Relaxed structures from a DFT study of N on O's site in amorphous In-Ga-Zn oxide (In:Ga:Zn = 10:1:1)

They can include metastable forms and reference structures, such as a clean host or a free molecule. Learned potentials proposed many of the starting structures, and made any amorphous part.

A periodic cell (Ga6In60NO104Zn6, charge -1), relaxed in HSE06:
177
Lattice="13.3122 0 0 0 13.3122 0 0 0 13.3122" pbc="T T T"
In 12.058 8.863 0.182
In 2.242 2.812 0.407
Zn 7.152 5.965 0.47
O 2.925 0.767 0.599
In 10.012 3.646 0.821
O 9.111 5.552 0.818
O 9.971 8.153 0.756
In 7.507 12.53 0.822
O 6.437 4.093 0.898
Zn 4.827 10.886 0.9
O 1.219 11.703 0.902
In 8.013 8.849 0.98
O 5.822 9.208 0.979
O 6.239 0.919 1.09
O 11.006 1.707 1.122
O 3.654 4.204 1.052
Zn 12.955 1.94 1.215
In 2.651 6.13 1.157
O 3.363 8.075 1.21
In 12.389 12.177 1.233
Ga 7.318 2.479 1.355
In 1.946 9.713 1.448
O 11.83 4.651 1.58
O 8.203 10.736 1.631
O 12.451 7.461 1.753
O 12.055 10.282 1.85
In 10.673 6.516 1.918
O 0.189 0.342 2.208
O 3.457 11.061 2.185
O 1.245 2.849 2.295
O 7.145 7.245 2.251
O 8.859 2.886 2.484
In 5.081 7.949 2.507
In 2.231 12.906 2.495
In 5.3 4.329 2.717
O 8.191 13.291 2.714
O 1.492 5.903 2.894
In 9.972 1.131 2.973
O 4.253 6.14 3.031
O 6.369 2.545 3.086
O 11.101 12.655 3.09
In 13.136 4.13 3.228
O 5.941 11.809 3.167
O 1.449 9.074 3.414
O 3.764 0.621 3.545
In 5.864 0.567 3.499
In 0.117 7.519 3.51
In 8.016 11.348 3.594
O 9.701 6.29 3.723
Ga 7.886 6.431 3.708
In 11.371 10.508 3.781
O 11.819 2.397 3.942
In 2.49 2.355 4.146
O 3.9 3.836 4.161
O 6.932 4.938 4.216
Ga 2.815 5.358 4.165
O 9.447 9.835 4.205
In 4.333 10.942 4.166
In 12.71 0.359 4.259
O 4.853 8.941 4.307
O 12.502 5.826 4.441
O 2.365 11.56 4.538
O 1.376 0.703 4.585
In 7.779 2.9 4.691
O 1.3 4.025 4.793
O 12.309 8.87 4.819
O 9.333 1.317 5.006
O 12.783 11.598 4.965
In 1.009 10.085 5.232
O 7.5 7.339 5.282
O 6.463 1.225 5.44
In 10.662 5.563 5.443
O 7.69 11.606 5.566
O 2.682 6.292 5.733
O 9.411 3.923 5.812
In 8.832 8.783 5.863
In 2.807 13.126 5.866
In 11.059 2.414 5.989
In 4.158 8 6.026
O 3.246 1.797 6.233
In 0.57 5.386 6.205
O 4.622 11.75 6.168
O 12.222 0.704 6.302
In 6.79 5.644 6.374
O 2.579 9.293 6.525
In 8.785 13.218 6.46
O 10.197 7.28 6.605
O 6.904 3.545 6.674
O 11.937 4.328 6.684
In 5.225 2.275 6.819
O 0.33 7.323 6.878
In 11.986 8.502 6.922
O 5.064 6.438 6.975
O 10.297 11.835 7.049
In 12.375 12.021 7.075
O 0.103 10.129 7.22
In 6.502 10.897 7.179
Zn 2.245 2.826 7.634
Zn 3.449 5.438 7.569
O 5.109 9.281 7.584
O 8.138 9.581 7.589
O 9.806 1.621 7.681
O 2.164 12.387 7.733
In 3.578 10.824 7.834
In 8.677 3.41 7.926
O 1.183 4.407 7.899
O 4.071 3.682 7.996
O 7.56 12.58 8.027
O 8.047 5.533 8.082
In 1.505 8.42 8.209
O 11.077 9.303 8.579
O 5.381 1.435 8.737
In 9.818 6.457 8.663
In 9.588 10.718 8.671
In 12.474 4.481 8.844
O 2.86 6.81 8.826
O 11.845 6.565 8.946
O 5.212 11.696 9.113
O 12.652 12.754 9.081
Ga 6.267 13.244 9.148
In 11.126 1.01 9.249
O 10.274 4.319 9.159
O 2.286 1.845 9.318
O 12.611 2.457 9.429
O 2.94 9.632 9.42
In 4.522 8.053 9.46
In 1.432 13.178 9.509
O 6.391 7.183 9.691
O 7.825 3.205 9.853
In 4.205 2.728 9.991
In 6.937 5.214 9.994
O 10.198 12.42 10.031
O 0.674 8.07 10.152
O 9.457 7.656 10.309
O 8.232 10.562 10.314
In 11.806 8.188 10.356
O 5.062 4.626 10.565
O 0.348 4.768 10.646
In 7.571 8.617 10.622
O 7.171 0.095 10.745
O 9.988 1.828 10.833
In 0.913 2.677 10.849
Ga 9.652 3.727 10.846
In 1.781 6.294 10.785
O 1.098 11.399 10.913
O 5.578 9.29 11.045
In 12.189 11.597 10.985
Ga 8.59 12.233 10.978
In 4.79 11.203 11.143
O 3.259 7.66 11.329
O 0.873 0.671 11.36
Zn 7.409 1.989 11.359
O 8.497 5.157 11.392
In 1.822 9.443 11.385
O 3.692 12.97 11.356
O 2.914 3.228 11.727
N 11.557 9.776 11.661
O 5.487 2.279 11.834
O 10.875 4.035 12.249
O 11.706 6.831 12.234
In 9.61 6.714 12.288
In 1.928 12.623 12.493
In 10.297 0.915 12.638
In 4.871 4.291 12.601
O 7.707 7.747 12.561
O 3.472 10.293 12.585
In 12.741 5.01 12.713
In 4.685 8.241 12.718
O 8.977 12.617 12.719
O 11.896 12.87 12.678
In 4.814 0.631 12.875
O 1.42 5.785 12.873
O 0.271 2.982 12.984
O 5.793 11.985 12.961
O 8.466 2.262 13.117
O 5.264 6.299 13.248
O 0.873 8.979 13.188
